Relaxed surfaces of Hg2Cd3SeS4 (I-4m2)

Miller indices refer to the conventional cell with roughly a = 4.3 Å, c = 29.9 Å. A slab's termination, or an adsorbate's site, needn't be the most stable one. Unless it was free, the lattice is the bulk crystal's, which may come from another functional.

A (1 1 10) slab (15 Cd, 10 Hg, 20 S and 5 Se atoms), relaxed in r2SCAN+rVV10:
50
Lattice="5.9199 0 0 0 20.9161 0 0 0 22.9426" pbc="T T F"
Se 4.403 18.939 6.903
S 4.476 14.493 7.027
S 4.436 2.138 7.195
S 4.427 6.267 7.222
S 4.404 10.411 7.247
Hg 5.459 16.689 7.563
Hg 5.697 0.093 7.807
Cd 5.621 4.205 7.813
Cd 5.597 8.343 7.827
Cd 5.632 12.456 7.837
Hg 3.029 14.562 9.084
Se 1.58 16.775 9.243
Cd 3.088 2.111 9.326
Cd 3.073 6.25 9.346
Hg 3.246 18.9 9.263
S 1.632 0.029 9.446
S 1.596 4.176 9.425
S 1.585 8.315 9.428
Cd 3.052 10.393 9.376
S 1.586 12.468 9.447
Hg 0.072 16.68 11.396
Cd 0.093 0.022 11.461
S 4.519 2.092 11.465
Cd 0.094 4.161 11.471
S 4.519 6.23 11.478
Cd 0.093 8.3 11.482
S 4.537 10.376 11.475
Hg 0.072 12.558 11.547
Se 4.366 14.619 11.471
S 4.537 18.862 11.468
S 1.585 0.007 13.515
S 1.596 4.146 13.518
S 1.632 8.293 13.497
S 1.586 16.771 13.496
Cd 3.073 2.072 13.596
Cd 3.088 6.211 13.616
Cd 3.052 18.845 13.566
Hg 3.246 10.338 13.68
Se 1.58 12.463 13.699
Hg 3.029 14.677 13.859
Cd 5.621 4.117 15.129
Hg 5.697 8.229 15.136
Cd 5.632 16.782 15.105
Cd 5.597 20.895 15.115
Hg 5.459 12.549 15.379
S 4.427 2.055 15.721
S 4.436 6.185 15.747
S 4.404 18.827 15.695
S 4.476 14.746 15.916
Se 4.403 10.299 16.04

A (001) slab (3 Cd, 2 Hg, 4 S and 1 Se atoms), relaxed in r2SCAN+rVV10 with the first 4 atoms held:
10
Lattice="4.186 0 0 0 4.186 0 0 0 27.5435" pbc="T T F"
Cd 0 0 11.71
S 0 2.093 13.145
Cd 2.093 2.093 14.58
S 2.093 0 16.015
Se 0 2.093 7.226
Hg 2.093 2.093 8.751
S 2.093 0 10.313
Cd 0 0 17.427
S 0 2.093 18.91
Hg 2.093 2.093 20.412

A (100) slab (15 Cd, 10 Hg, 20 S and 5 Se atoms), relaxed in r2SCAN+rVV10:
50
Lattice="4.186 0 0 0 29.5602 0 0 0 22.752" pbc="T T F"
Se 2.093 7.374 6.843
S 2.093 19.024 7.004
S 2.093 1.473 7.087
S 2.093 13.372 7.085
S 2.093 25.295 7.065
Hg 0 24.122 7.65
Cd 0 0.32 7.678
Hg 0 6.112 7.706
Cd 0 12.218 7.671
Cd 0 17.896 7.659
Hg 2.093 8.807 9.028
Hg 2.093 20.4 9.115
Cd 2.093 2.808 9.219
Se 0 22.052 9.235
S 0 4.254 9.343
S 0 10.304 9.262
Cd 2.093 14.64 9.265
Cd 2.093 26.56 9.255
S 0 28.012 9.325
S 0 16.087 9.359
S 2.093 1.406 11.376
Hg 0 5.837 11.376
Se 2.093 7.442 11.376
Cd 0 11.704 11.376
S 2.093 13.178 11.376
Cd 0 17.63 11.376
S 2.093 19.078 11.376
Hg 0 23.616 11.376
S 2.093 25.135 11.376
Cd 0 29.502 11.376
S 0 4.254 13.409
S 0 16.087 13.393
S 0 28.012 13.427
Cd 2.093 2.808 13.533
S 0 10.304 13.49
Cd 2.093 14.64 13.487
Se 0 22.052 13.517
Cd 2.093 26.56 13.497
Hg 2.093 20.4 13.637
Hg 2.093 8.807 13.724
Hg 0 6.112 15.046
Cd 0 0.32 15.074
Cd 0 12.218 15.081
Cd 0 17.896 15.093
Hg 0 24.122 15.102
S 2.093 1.473 15.665
S 2.093 13.372 15.667
S 2.093 19.024 15.748
S 2.093 25.295 15.687
Se 2.093 7.374 15.909

A (101) slab (9 Cd, 6 Hg, 12 S and 3 Se atoms), relaxed in r2SCAN+rVV10 with the first 10 atoms held:
30
Lattice="4.186 0 0 -2.093 14.9276 0 0 0 26.1541" pbc="T T F"
Hg 2.093 8.037 11.335
S 0 9.495 11.541
Cd 2.093 13.754 12.144
S 2.093 0.247 12.345
Hg 0 4.543 12.954
Se 2.093 6.143 13.18
Cd 0 10.619 13.814
S 2.093 12.039 14.015
Cd 2.093 1.374 14.619
S 0 2.792 14.82
S 0 10.319 7.269
Hg 2.093 9.143 7.654
S 2.093 0.938 8.007
Cd 2.093 14.65 8.436
Se 2.093 6.78 8.831
Hg 0 5.345 9.427
Cd 0 11.207 9.683
S 2.093 12.615 9.864
Cd 2.093 1.834 10.367
S 0 3.273 10.662
S 0 8.757 15.511
Hg 2.093 7.223 15.761
Cd 2.093 13.087 16.399
S 0 14.508 16.397
Hg 0 4.04 17.245
Cd 0 10.333 17.44
Se 2.093 5.574 17.663
S 2.093 11.374 18.223
Cd 2.093 1.237 18.282
S 0 2.211 19.056
